Relaxed crystal structures

YFeCo2 (R-3m), relaxed in PBE:
{"group": "R-3m", "cell": {"a": 5.106, "c": 23.685}, "sites": [["Y", "3a", 0, 0, 0], ["Y", "6c", 0, 0, 0.1409], ["Fe", "3b", 0, 0, 0.5], ["Fe", "6c", 0, 0, 0.3333], ["Co", "18h", 0.5003, 0.4997, 0.0816]]}
